Relaxed structures from a DFT study of the 1/2⟨111⟩ 71° mixed dislocation in Ta (Im-3m)

They can include metastable forms and reference structures, such as a clean host or a free molecule. Learned potentials proposed many of the starting structures, and made any amorphous part.

A clean dipole's atoms and cell (Ta203), relaxed in PBEsol:
203
Lattice="38.8673 0 -0.4737 1.2917 32.5522 0.4565 0 0 2.8422" pbc="T T T"
Ta 26.172 2.068 -0.159
Ta 22.095 4.477 -0.166
Ta 38.311 9.051 -0.16
Ta 34.264 11.281 -0.151
Ta 38.138 13.764 -0.209
Ta 34.204 15.966 -0.165
Ta 34.409 2.064 -0.071
Ta 30.289 4.31 -0.113
Ta 38.493 4.462 -0.072
Ta 34.343 6.646 -0.111
Ta 26.237 6.66 -0.119
Ta 30.287 8.926 -0.113
Ta 22.283 9.082 -0.078
Ta 26.316 11.314 -0.08
Ta 30.284 13.582 -0.113
Ta 26.376 16.033 -0.068
Ta 18.514 11.609 0.007
Ta 22.459 13.822 -0.029
Ta 18.659 16.404 0.02
Ta 7.241 9.401 0.146
Ta 14.522 9.431 0.089
Ta 10.875 12.007 0.111
Ta 14.765 14.211 0.063
Ta 10.863 16.641 0.111
Ta 27.176 25.554 0.133
Ta 3.23 11.567 0.225
Ta 6.978 14.18 0.163
Ta 3.078 16.348 0.21
Ta 23.131 27.97 0.165
Ta 23.27 32.491 0.232
Ta 31.587 27.7 0.347
Ta 27.42 30.055 0.26
Ta 31.581 32.271 0.343
Ta 3.651 6.869 0.357
Ta 35.752 30.063 0.425
Ta 39.908 32.493 0.445
Ta 8.115 0.257 0.542
Ta 3.898 2.379 0.473
Ta 8.049 4.816 0.485
Ta 12.257 2.577 0.617
Ta 36.011 25.578 0.555
Ta 16.402 0.177 0.67
Ta 20.634 2.264 0.733
Ta 16.516 4.709 0.741
Ta 12.358 7.125 0.707
Ta 36.677 20.837 0.749
Ta 28.918 2.019 0.818
Ta 24.836 4.391 0.797
Ta 28.937 6.621 0.832
Ta 37.054 6.704 0.837
Ta 20.817 6.802 0.82
Ta 32.966 8.936 0.822
Ta 28.959 11.261 0.847
Ta 36.901 11.351 0.77
Ta 32.915 13.592 0.803
Ta 36.8 16.076 0.751
Ta 32.89 18.266 0.802
Ta 37.173 2.147 0.9
Ta 33.014 4.327 0.852
Ta 24.942 9.008 0.855
Ta 21.087 11.492 0.918
Ta 25.048 13.713 0.891
Ta 28.976 15.943 0.852
Ta 21.227 16.277 0.938
Ta 25.125 18.476 0.896
Ta 29.016 20.637 0.853
Ta 32.757 22.966 0.879
Ta 25.408 23.278 0.922
Ta 17.046 9.277 0.953
Ta 9.695 9.592 0.998
Ta 13.438 11.918 1.023
Ta 17.329 14.079 0.98
Ta 13.478 16.612 1.024
Ta 17.406 18.842 0.984
Ta 21.367 21.063 0.958
Ta 13.495 21.294 1.029
Ta 17.513 23.547 1.021
Ta 5.401 25.853 1.04
Ta 13.518 25.935 1.044
Ta 1.188 27.99 0.987
Ta 9.442 28.23 1.025
Ta 5.283 30.411 0.977
Ta 5.777 11.721 1.127
Ta 9.565 14.291 1.074
Ta 5.655 16.482 1.124
Ta 9.54 18.964 1.073
Ta 5.554 21.206 1.106
Ta 1.494 23.422 1.117
Ta 9.49 23.62 1.054
Ta 21.638 25.753 1.056
Ta 25.941 27.845 1.136
Ta 17.619 28.164 1.079
Ta 21.822 30.291 1.143
Ta 13.538 30.537 1.059
Ta 2.094 9.135 1.232
Ta 1.85 13.89 1.179
Ta 1.737 18.668 1.17
Ta 30.102 25.431 1.173
Ta 26.055 32.378 1.207
Ta 6.446 6.98 1.321
Ta 30.199 29.979 1.26
Ta 34.341 32.3 1.335
Ta 2.549 0.065 1.432
Ta 2.401 4.568 1.363
Ta 34.408 27.741 1.392
Ta 38.559 30.179 1.404
Ta 10.875 0.285 1.534
Ta 6.705 2.494 1.452
Ta 10.87 4.856 1.53
Ta 38.805 25.688 1.519
Ta 19.186 0.063 1.645
Ta 15.037 2.5 1.617
Ta 23.413 2.153 1.707
Ta 19.325 4.585 1.712
Ta 15.283 7.001 1.743
Ta 35.537 13.659 1.717
Ta 39.376 16.21 1.665
Ta 35.476 18.378 1.713
Ta 39.224 20.991 1.651
Ta 35.213 23.157 1.728
Ta 31.661 2.018 1.797
Ta 27.565 4.333 1.762
Ta 35.746 4.38 1.813
Ta 31.639 6.615 1.783
Ta 23.532 6.724 1.771
Ta 27.611 8.953 1.792
Ta 35.643 8.981 1.755
Ta 19.644 9.167 1.845
Ta 31.613 11.248 1.77
Ta 23.69 11.394 1.837
Ta 27.658 13.628 1.812
Ta 31.591 15.915 1.765
Ta 27.69 18.343 1.812
Ta 31.579 20.55 1.765
Ta 27.931 23.122 1.785
Ta 15.974 11.758 1.943
Ta 19.888 13.944 1.896
Ta 23.795 16.15 1.855
Ta 16.079 16.522 1.943
Ta 19.995 18.733 1.905
Ta 23.939 20.945 1.868
Ta 3.963 28.095 1.948
Ta 8.047 30.493 1.948
Ta 8.312 11.894 2.043
Ta 12.175 14.302 1.991
Ta 8.25 16.592 2.041
Ta 12.17 18.974 1.989
Ta 16.138 21.241 1.956
Ta 8.191 21.276 2.026
Ta 4.144 23.506 2.036
Ta 20.172 23.473 1.954
Ta 12.168 23.63 1.989
Ta 24.378 25.664 2.004
Ta 8.112 25.911 1.987
Ta 16.219 25.895 1.996
Ta 20.361 28.077 2.042
Ta 12.167 28.246 1.99
Ta 16.284 30.487 2.036
Ta 4.705 9.245 2.123
Ta 12.075 9.599 2.061
Ta 4.413 14.032 2.091
Ta 4.316 18.794 2.084
Ta 28.767 27.731 2.141
Ta 24.62 30.168 2.119
Ta 0.647 11.448 2.159
Ta 28.823 32.299 2.192
Ta 1.092 2.256 2.344
Ta 5.216 4.693 2.33
Ta 0.908 6.78 2.256
Ta 9.367 7.12 2.343
Ta 32.968 29.982 2.271
Ta 37.115 32.38 2.317
Ta 5.341 0.177 2.402
Ta 9.489 2.575 2.448
Ta 33.092 25.437 2.377
Ta 37.241 27.865 2.389
Ta 13.633 0.256 2.527
Ta 17.837 2.387 2.6
Ta 13.69 4.824 2.578
Ta 38.041 18.525 2.627
Ta 37.749 23.312 2.594
Ta 18.078 6.891 2.714
Ta 30.28 18.254 2.727
Ta 34.142 20.664 2.675
Ta 30.377 22.956 2.658
Ta 22.566 18.611 2.822
Ta 26.48 20.795 2.775
Ta 2.497 30.302 2.849
Ta 14.796 18.927 2.905
Ta 18.764 21.161 2.881
Ta 10.842 21.308 2.948
Ta 22.811 23.388 2.873
Ta 14.844 23.603 2.926
Ta 2.68 25.777 2.936
Ta 18.923 25.831 2.948
Ta 10.817 25.941 2.936
Ta 6.709 28.177 2.906
Ta 10.795 30.539 2.922
Ta 6.918 18.898 3.001
Ta 2.94 21.11 3.032
Ta 6.813 23.576 2.964
Ta 14.891 28.223 2.957
Ta 19.043 30.402 3.012

A clean dipole's atoms and cell (Ta203), relaxed in PBEsol:
203
Lattice="38.8662 0 -0.4737 1.3931 32.553 0.4924 0 0 2.8422" pbc="T T T"
Ta 39.077 9.132 -0.174
Ta 35.023 11.35 -0.161
Ta 38.848 13.886 -0.223
Ta 27.009 2.016 -0.123
Ta 31.112 4.325 -0.087
Ta 22.934 4.387 -0.142
Ta 27.043 6.617 -0.104
Ta 35.16 6.703 -0.1
Ta 18.921 6.798 -0.116
Ta 31.079 8.935 -0.112
Ta 23.056 9.003 -0.079
Ta 27.081 11.258 -0.085
Ta 31.044 13.591 -0.126
Ta 27.112 15.938 -0.075
Ta 35.264 2.144 -0.042
Ta 15.168 9.278 0.025
Ta 19.212 11.489 -0.012
Ta 23.177 13.708 -0.037
Ta 7.828 9.582 0.063
Ta 11.566 11.921 0.093
Ta 15.462 14.08 0.051
Ta 7.696 14.285 0.145
Ta 3.905 11.711 0.197
Ta 24.12 27.839 0.223
Ta 20.005 30.288 0.232
Ta 28.286 25.43 0.271
Ta 24.241 32.375 0.298
Ta 0.497 4.563 0.423
Ta 4.544 6.972 0.382
Ta 28.38 29.977 0.352
Ta 32.528 32.3 0.428
Ta 0.634 0.06 0.486
Ta 4.795 2.487 0.507
Ta 32.586 27.741 0.482
Ta 36.74 30.178 0.493
Ta 8.96 0.281 0.586
Ta 8.962 4.851 0.584
Ta 36.974 25.686 0.602
Ta 17.271 0.06 0.699
Ta 13.127 2.499 0.671
Ta 37.511 16.208 0.738
Ta 37.369 20.99 0.726
Ta 21.503 2.149 0.765
Ta 25.663 4.329 0.823
Ta 17.419 4.583 0.772
Ta 29.744 6.613 0.846
Ta 21.637 6.719 0.834
Ta 37.88 6.778 0.846
Ta 13.375 7.003 0.804
Ta 33.756 8.98 0.821
Ta 29.734 11.246 0.838
Ta 37.638 11.445 0.755
Ta 33.666 13.658 0.788
Ta 29.727 15.913 0.838
Ta 33.616 18.38 0.788
Ta 29.723 20.55 0.841
Ta 33.358 23.163 0.802
Ta 29.752 2.016 0.856
Ta 38.049 2.252 0.927
Ta 33.845 4.378 0.873
Ta 25.724 8.949 0.858
Ta 17.761 9.164 0.914
Ta 21.813 11.389 0.907
Ta 25.787 13.623 0.883
Ta 21.93 16.145 0.928
Ta 25.83 18.336 0.886
Ta 22.084 20.938 0.943
Ta 26.074 23.107 0.855
Ta 14.104 11.763 1.013
Ta 18.02 13.943 0.968
Ta 14.215 16.522 1.016
Ta 18.137 18.731 0.979
Ta 14.288 21.24 1.033
Ta 18.329 23.472 1.032
Ta 2.138 28.091 1.034
Ta 6.227 30.488 1.035
Ta 10.21 9.597 1.12
Ta 6.441 11.883 1.112
Ta 10.305 14.299 1.062
Ta 6.387 16.586 1.114
Ta 10.313 18.971 1.064
Ta 6.341 21.271 1.104
Ta 2.301 23.501 1.115
Ta 10.327 23.626 1.069
Ta 22.55 25.66 1.087
Ta 6.278 25.906 1.07
Ta 14.385 25.894 1.078
Ta 18.536 28.075 1.127
Ta 10.34 28.243 1.074
Ta 14.465 30.485 1.123
Ta 2.826 9.239 1.193
Ta 2.545 14.026 1.162
Ta 2.458 18.789 1.159
Ta 26.946 27.729 1.233
Ta 22.803 30.163 1.208
Ta 27.009 32.297 1.285
Ta 3.31 4.686 1.388
Ta 7.456 7.113 1.395
Ta 31.149 29.982 1.363
Ta 35.302 32.38 1.409
Ta 3.426 0.171 1.455
Ta 7.579 2.568 1.502
Ta 31.273 25.437 1.47
Ta 39.714 25.773 1.545
Ta 35.418 27.865 1.476
Ta 39.545 30.299 1.464
Ta 11.719 0.253 1.579
Ta 11.783 4.821 1.632
Ta 24.263 2.064 1.742
Ta 15.926 2.385 1.656
Ta 20.192 4.474 1.737
Ta 36.426 9.05 1.749
Ta 36.268 13.762 1.705
Ta 36.181 18.526 1.702
Ta 28.515 22.954 1.745
Ta 35.9 23.313 1.67
Ta 32.501 2.063 1.829
Ta 28.387 4.307 1.79
Ta 36.59 4.46 1.831
Ta 32.449 6.644 1.795
Ta 24.342 6.656 1.786
Ta 16.178 6.889 1.777
Ta 28.4 8.924 1.795
Ta 20.398 9.077 1.832
Ta 24.438 11.309 1.831
Ta 32.385 11.28 1.76
Ta 28.413 13.579 1.8
Ta 24.511 16.027 1.847
Ta 32.34 15.965 1.75
Ta 28.421 18.251 1.802
Ta 32.285 20.668 1.752
Ta 16.642 11.61 1.92
Ta 20.589 13.818 1.884
Ta 16.795 16.403 1.935
Ta 20.706 18.606 1.896
Ta 24.622 20.785 1.851
Ta 20.965 23.385 1.949
Ta 12.651 9.44 2.007
Ta 9.003 12.001 2.022
Ta 12.896 14.213 1.977
Ta 9 16.637 2.026
Ta 12.939 18.926 1.98
Ta 16.914 21.16 1.957
Ta 8.993 21.304 2.025
Ta 4.971 23.57 2.043
Ta 13.003 23.601 2.006
Ta 17.091 25.83 2.03
Ta 8.983 25.937 2.018
Ta 4.883 28.172 1.991
Ta 13.065 28.22 2.041
Ta 8.976 30.534 2.009
Ta 5.367 9.389 2.061
Ta 1.357 11.561 2.137
Ta 5.11 14.171 2.076
Ta 1.215 16.344 2.125
Ta 5.06 18.893 2.076
Ta 1.088 21.106 2.108
Ta 25.354 25.545 2.061
Ta 21.309 27.966 2.092
Ta 17.225 30.4 2.099
Ta 25.601 30.05 2.193
Ta 21.457 32.488 2.165
Ta 1.754 6.865 2.262
Ta 29.766 27.699 2.281
Ta 29.768 32.269 2.279
Ta 6.2 0.251 2.436
Ta 1.988 2.373 2.371
Ta 6.142 4.809 2.382
Ta 38.231 27.988 2.441
Ta 33.934 30.064 2.358
Ta 38.094 32.491 2.378
Ta 10.348 2.573 2.513
Ta 34.185 25.579 2.482
Ta 14.487 0.174 2.566
Ta 18.724 2.261 2.633
Ta 14.608 4.71 2.641
Ta 10.443 7.12 2.596
Ta 38.744 18.666 2.613
Ta 38.516 23.419 2.563
Ta 34.935 16.075 2.667
Ta 31.031 18.266 2.719
Ta 34.82 20.841 2.667
Ta 23.264 18.468 2.812
Ta 27.16 20.628 2.771
Ta 30.897 22.968 2.802
Ta 23.557 23.27 2.838
Ta 19.363 16.274 2.853
Ta 11.615 16.611 2.939
Ta 15.549 18.841 2.901
Ta 19.514 21.06 2.876
Ta 11.646 21.292 2.949
Ta 15.671 23.546 2.942
Ta 3.464 30.407 2.906
Ta 3.791 16.476 3.039
Ta 7.682 18.959 2.99
Ta 3.703 21.201 3.025
Ta 7.648 23.616 2.976
Ta 3.568 25.848 2.964
Ta 19.807 25.751 2.98
Ta 11.684 25.932 2.969
Ta 7.615 28.225 2.952
Ta 15.794 28.162 3.006
Ta 11.718 30.534 2.987
